Relaxed structures: MoSTe on GaGeTe

In the stack, the two sheets are strained by up to about 3% to share a cell.

The stack (Ga6Ge6Mo4S4Te10), relaxed in r2SCAN+rVV10:
30
Lattice="6.8621 0 0 3.431 5.9427 0 0 0 29.4589" pbc="T T F"
Te 2.287 0 6.954
Te 5.718 1.981 6.955
Te 2.287 3.961 6.955
Ga 4.575 -0.001 8.256
Ga 1.143 1.981 8.257
Ga 4.575 3.962 8.256
Ge 4.574 0 10.669
Ge 1.144 1.981 10.67
Ge 4.575 3.962 10.669
Ge -0.001 0 11.498
Ge 3.432 1.981 11.495
Ge 6.862 3.962 11.497
Ga 6.86 0 13.918
Ga 3.433 1.982 13.908
Ga 6.862 3.96 13.916
Te 2.292 0.009 15.213
Te 5.711 1.982 15.225
Te 2.29 3.952 15.222
Te 3.737 2.15 19.12
Te 7.18 2.151 19.126
Te 5.452 5.111 19.137
Te 8.885 5.133 19.13
Mo 0.311 0.172 20.992
Mo 3.738 0.172 20.99
Mo 2.028 3.145 20.986
Mo 5.457 3.134 20.989
S 3.74 2.152 22.432
S 7.177 2.153 22.433
S 5.457 5.119 22.436
S 8.887 5.126 22.435
